Relaxed crystal structures

BaMnN2 (Cmce), relaxed in r2SCAN:
{"group": "Cmce", "cell": {"a": 5.839, "b": 11.382, "c": 7.742}, "sites": [["Ba", "8f", 0, 0.1606, 0.0634], ["Mn", "8f", 0, 0.0529, 0.6371], ["N", "8e", 0.25, 0.3985, 0.25], ["N", "8f", 0, 0.108, 0.4135]]}

Sr3MnN3H (P63/m), relaxed in r2SCAN:
{"group": "P6_3/m", "cell": {"a": 7.55, "c": 5.308}, "sites": [["Sr", "6h", 0.3432, 0.2571, 0.25], ["Mn", "2c", "1/3", "2/3", 0.25], ["N", "6h", 0.1172, 0.4331, 0.25], ["H", "2b", 0, 0, 0]]}

Li3MnN2 (Ibam), relaxed in r2SCAN:
{"group": "Ibam", "cell": {"a": 4.809, "b": 9.554, "c": 4.697}, "sites": [["Li", "8g", 0, 0.2591, 0.25], ["Li", "4b", 0.5, 0, 0.25], ["Mn", "4a", 0, 0, 0.25], ["N", "8j", 0.2218, 0.1142, 0]]}

Ca3MnN3H (P63/m), relaxed in r2SCAN:
{"group": "P6_3/m", "cell": {"a": 7.154, "c": 5.013}, "sites": [["Ca", "6h", 0.3372, 0.253, 0.25], ["Mn", "2c", "1/3", "2/3", 0.25], ["N", "6h", 0.1063, 0.4207, 0.25], ["H", "2b", 0, 0, 0]]}

Sr3MnN3H (P21/m), relaxed in r2SCAN:
{"group": "P2_1/m", "cell": {"a": 7.544, "b": 5.341, "c": 7.544, "beta": 120.13}, "sites": [["Sr", "2e", 0.2584, 0.25, 0.3396], ["Sr", "2e", 0.0912, 0.25, 0.7524], ["Sr", "2e", 0.6492, 0.25, 0.9133], ["Mn", "2e", 0.6732, 0.25, 0.3394], ["N", "2e", 0.4327, 0.25, 0.117], ["N", "2e", 0.6797, 0.25, 0.5655], ["N", "2e", 0.8828, 0.25, 0.3155], ["H", "2a", 0, 0, 0]]}

Ba4Mn3N6 (Pbcn), relaxed in r2SCAN:
{"group": "Pbcn", "cell": {"a": 10.008, "b": 6.16, "c": 14.52}, "sites": [["Ba", "8d", 0.3488, 0.0713, 0.0555], ["Ba", "8d", 0.3269, 0.1937, 0.309], ["Mn", "4c", 0, 0.1778, 0.25], ["Mn", "8d", 0.0087, 0.0687, 0.082], ["N", "8d", 0.0951, 0.1415, 0.9737], ["N", "8d", 0.1184, 0.973, 0.1707], ["N", "8d", 0.9273, 0.3049, 0.1338]]}
